Relaxed point defects in ScSiTe3 (P-1)

Each is one defect in a periodic cell, named by the atoms that it adds and removes. Nearby atoms may have rearranged, and its site needn't be the most stable one. Unless it was free, the lattice is the bulk crystal's, which may come from another functional.

Te in place of one Si atom (Sc10Si9Te31, charge +2), loosely relaxed in r2SCAN+rVV10:
50
Lattice="7.6601 4.5526 6.7973 10.2884 -6.4193 -0.0184 7.4675 8.2831 -6.7424" pbc="T T T"
Te 10.318 4.99 -5.128
Te 6.805 7.169 -5.148
Te 13.817 3.125 -5.016
Te 15.932 6.425 -3.933
Si 11.911 0.03 -3.786
Si 8.738 6.369 -3.747
Sc 16.229 2.915 -3.359
Sc 9.052 3.011 -3.329
Sc 5.564 5.188 -3.346
Sc 12.608 5.197 -3.303
Sc 13.072 9.517 -3.205
Si 13.041 1.856 -2.943
Si 9.895 8.195 -2.931
Te 11.154 -1.171 -1.685
Te 7.838 1.023 -1.557
Te 14.984 1.016 -1.572
Te 18.617 3.221 -1.617
Te 7.978 5.182 -1.649
Te 15.113 5.154 -1.607
Te 22.256 5.228 -1.608
Te 18.965 7.393 -1.593
Te 4.319 3.214 -1.547
Te 11.444 3.204 -1.54
Te 11.818 7.431 -1.507
Te 15.477 9.604 -1.52
Te 10.217 -3.515 1.393
Te 13.669 -1.05 1.612
Te 6.112 -0.9 1.562
Te 14.03 3.22 1.608
Te 21.14 3.185 1.645
Te 17.632 5.384 1.638
Te 3.278 1.099 1.695
Te 10.333 1.27 1.684
Te 6.854 3.192 1.69
Te 10.476 5.402 1.653
Te 17.479 1.218 1.763
Te 14.31 7.588 1.774
Si 15.585 -1.829 3.048
Si 12.428 4.569 3.008
Sc 12.482 -3.08 3.367
Sc 12.819 1.19 3.365
Sc 16.407 3.402 3.42
Sc 9.236 3.452 3.401
Sc 19.899 1.219 3.453
Si 9.71 0.198 3.836
Si 16.702 0.024 3.854
Si 13.554 6.386 3.87
Te 11.646 3.292 5.062
Te 15.092 1.391 5.213
Te 18.628 -0.818 5.263

Te in place of one Si atom (Sc10Si9Te31, charge -2), relaxed in r2SCAN+rVV10:
50
Lattice="7.6601 4.5526 6.7973 10.2884 -6.4193 -0.0184 7.4675 8.2831 -6.7424" pbc="T T T"
Te 17.064 0.853 -5.08
Te 13.728 3.116 -5.026
Te 10.299 5.038 -5.021
Si 11.88 0.044 -3.692
Si 8.711 6.446 -3.695
Sc 16.234 3.535 -3.448
Sc 9.071 3.065 -3.263
Sc 19.978 5.2 -3.276
Sc 5.542 5.303 -3.297
Sc 12.91 5.402 -3.266
Sc 12.96 9.499 -3.262
Si 13.039 1.893 -2.929
Si 9.84 8.273 -2.826
Te 18.743 7.362 -1.757
Te 15.471 9.412 -1.788
Te 11.112 -1.258 -1.648
Te 15.015 1.149 -1.61
Te 11.462 3.275 -1.566
Te 7.941 5.212 -1.6
Te 22.345 5.279 -1.586
Te 7.794 0.999 -1.522
Te 4.268 3.217 -1.543
Te 18.545 3.291 -1.534
Te 15.089 5.241 -1.478
Te 11.788 7.492 -1.443
Te 10.703 -3.581 1.454
Te 13.695 -1.011 1.632
Te 5.798 -0.748 1.563
Te 10.422 1.263 1.594
Te 6.819 3.188 1.607
Te 10.493 5.387 1.646
Te 8.392 -1.963 1.727
Te 13.986 3.177 1.704
Te 21.114 3.218 1.699
Te 17.59 5.397 1.717
Te 3.14 1.133 1.766
Te 17.468 1.248 1.753
Te 14.297 7.635 1.853
Si 15.597 -1.843 3.012
Si 12.387 4.531 3.072
Sc 9.212 3.275 3.298
Si 9.422 -0.266 3.393
Sc 12.714 1.132 3.412
Sc 19.886 1.172 3.433
Sc 16.358 3.383 3.454
Si 16.735 -0.022 3.812
Si 13.514 6.375 3.893
Te 11.549 3.246 5.081
Te 8.387 5.461 5.117
Te 15.099 1.306 5.189

Te in place of one Si atom (Sc10Si9Te31, charge -4), loosely relaxed in r2SCAN+rVV10:
50
Lattice="7.6601 4.5526 6.7973 10.2884 -6.4193 -0.0184 7.4675 8.2831 -6.7424" pbc="T T T"
Te 6.607 7.022 -5.107
Te 13.76 3.243 -4.998
Te 10.296 5.108 -5.044
Si 8.656 6.522 -3.764
Si 11.89 0.099 -3.691
Sc 16.253 3.513 -3.434
Sc 9.089 3.137 -3.253
Sc 12.793 5.469 -3.299
Sc 13.197 9.371 -3.273
Sc 5.505 5.249 -3.239
Si 13.041 1.969 -2.95
Si 9.816 8.398 -2.981
Si 16.468 7.535 -2.415
Te 22.153 5.241 -1.791
Te 11.118 -1.249 -1.687
Te 14.993 1.206 -1.606
Te 4.222 3.168 -1.553
Te 18.534 3.354 -1.586
Te 7.963 5.302 -1.616
Te 7.831 1.045 -1.513
Te 11.479 3.327 -1.548
Te 15.108 5.435 -1.461
Te 18.917 7.424 -1.521
Te 11.673 7.529 -1.5
Te 15.442 9.729 -1.484
Te 10.483 -4.513 1.12
Te 13.552 -0.981 1.528
Te 6.827 3.194 1.592
Te 10.573 5.429 1.601
Te 6.285 -0.948 1.667
Te 10.38 1.316 1.656
Te 17.43 1.31 1.674
Te 13.995 3.208 1.705
Te 21.097 3.277 1.683
Te 17.602 5.46 1.73
Te 3.392 1.304 1.819
Te 14.303 7.647 1.887
Te 9.516 -2.045 2.124
Si 15.464 -1.869 2.901
Si 12.387 4.533 3.08
Sc 12.063 -2.968 3.152
Sc 19.863 1.166 3.343
Sc 9.249 3.207 3.266
Sc 12.555 1.131 3.391
Sc 16.34 3.399 3.446
Si 16.61 -0.024 3.668
Si 13.531 6.358 3.902
Te 8.336 5.464 4.846
Te 11.573 3.314 5.123
Te 15.102 1.335 5.156

Te in place of one Si atom (Sc10Si9Te31, charge +1, atomic moments summing to 0.6 μB), relaxed in r2SCAN+rVV10:
50
Lattice="7.6601 4.5526 6.7973 10.2884 -6.4193 -0.0184 7.4675 8.2831 -6.7424" pbc="T T T"
Te 10.305 5.018 -5.114
Te 6.81 7.193 -5.128
Te 13.813 3.11 -5.013
Te 15.834 6.329 -3.981
Si 11.915 0.021 -3.766
Si 8.741 6.402 -3.723
Sc 9.07 3.025 -3.322
Sc 16.245 2.992 -3.338
Sc 5.562 5.21 -3.345
Sc 12.654 5.243 -3.322
Sc 13.059 9.522 -3.272
Si 13.05 1.853 -2.936
Si 9.881 8.24 -2.905
Te 11.156 -1.21 -1.68
Te 7.835 1.014 -1.557
Te 14.99 1.005 -1.569
Te 4.315 3.202 -1.557
Te 11.443 3.21 -1.555
Te 18.606 3.24 -1.56
Te 7.974 5.186 -1.645
Te 22.272 5.238 -1.625
Te 18.966 7.429 -1.571
Te 15.066 5.1 -1.521
Te 11.831 7.465 -1.518
Te 15.465 9.613 -1.546
Te 10.343 -3.535 1.45
Te 6.038 -0.838 1.507
Te 13.672 -1.029 1.626
Te 14.035 3.204 1.623
Te 21.148 3.191 1.646
Te 10.486 5.395 1.632
Te 3.189 1.158 1.72
Te 10.351 1.215 1.696
Te 6.863 3.198 1.652
Te 17.634 5.392 1.657
Te 17.487 1.219 1.757
Te 14.328 7.613 1.778
Si 15.595 -1.834 3.029
Si 12.43 4.571 3
Sc 12.442 -3.057 3.392
Sc 12.811 1.186 3.4
Sc 19.913 1.192 3.43
Sc 9.25 3.398 3.38
Sc 16.406 3.393 3.427
Si 16.726 0.003 3.839
Si 9.636 0.076 3.808
Si 13.561 6.389 3.856
Te 11.655 3.312 5.061
Te 15.132 1.379 5.22
Te 8.383 5.558 5.2

Te in place of one Si atom (Sc10Si9Te31, charge -1, atomic moments summing to 0.6 μB), relaxed in r2SCAN+rVV10:
50
Lattice="7.6601 4.5526 6.7973 10.2884 -6.4193 -0.0184 7.4675 8.2831 -6.7424" pbc="T T T"
Te 17.061 0.845 -5.096
Te 10.298 5.037 -5.051
Te 13.738 3.101 -5.038
Si 11.887 0.043 -3.716
Si 8.711 6.439 -3.712
Sc 16.226 3.382 -3.402
Sc 9.066 3.066 -3.282
Sc 5.543 5.29 -3.313
Sc 12.842 5.363 -3.298
Sc 12.996 9.505 -3.309
Si 13.035 1.891 -2.928
Si 9.846 8.275 -2.875
Te 11.121 -1.238 -1.66
Te 18.826 7.376 -1.684
Te 15.463 9.484 -1.715
Te 15.012 1.127 -1.605
Te 4.267 3.222 -1.552
Te 11.447 3.265 -1.564
Te 18.58 3.308 -1.561
Te 7.947 5.223 -1.614
Te 22.319 5.258 -1.633
Te 7.798 1.015 -1.537
Te 11.802 7.503 -1.498
Te 15.019 5.141 -1.43
Te 10.613 -3.582 1.398
Te 5.851 -0.764 1.489
Te 13.685 -0.997 1.611
Te 10.389 1.218 1.624
Te 6.828 3.2 1.596
Te 10.49 5.394 1.624
Te 3.148 1.139 1.714
Te 13.994 3.183 1.696
Te 21.121 3.216 1.678
Te 17.593 5.398 1.706
Te 17.463 1.25 1.75
Te 14.296 7.641 1.834
Te 8.348 -2.043 2.158
Si 15.592 -1.833 2.995
Si 12.389 4.552 3.048
Sc 9.219 3.312 3.297
Sc 12.491 -3.059 3.4
Sc 12.747 1.155 3.417
Sc 19.886 1.181 3.42
Si 9.491 -0.171 3.549
Sc 16.365 3.389 3.457
Si 16.722 -0.009 3.812
Si 13.516 6.388 3.881
Te 11.557 3.266 5.061
Te 8.381 5.479 5.11
Te 15.112 1.326 5.221
